Relaxed crystal structures

KCu3O2 (P-3m1), relaxed in r2SCAN:
{"group": "P-3m1", "cell": {"a": 5.039, "c": 4.967}, "sites": [["K", "1b", 0, 0, 0.5], ["Cu", "3e", 0.5, 0, 0], ["O", "2d", "1/3", "2/3", 0.225]]}

CsCu3OTe (P3m1), relaxed in r2SCAN:
{"group": "P3m1", "cell": {"a": 5.133, "c": 7.102}, "sites": [["Cs", "1a", 0, 0, 0.385], ["Cu", "3d", 0.4978, 0.5022, 0.0065], ["O", "1b", "1/3", "2/3", 0.1736], ["Te", "1c", "2/3", "1/3", 0.7347]]}

KCu3O2 (R3m), relaxed in r2SCAN:
{"group": "R3m", "cell": {"a": 5.145, "c": 17.584}, "sites": [["K", "3a", 0, 0, 0.1176], ["Cu", "9b", 0.5006, 0.4994, -0.0121], ["O", "3a", 0, 0, 0.2615], ["O", "3a", 0, 0, 0.7165]]}

RbCu3O2 (P-3m1), relaxed in r2SCANh:
{"group": "P-3m1", "cell": {"a": 5.107, "c": 5.217}, "sites": [["Rb", "1b", 0, 0, 0.5], ["Cu", "3e", 0.5, 0, 0], ["O", "2d", "1/3", "2/3", 0.2072]]}
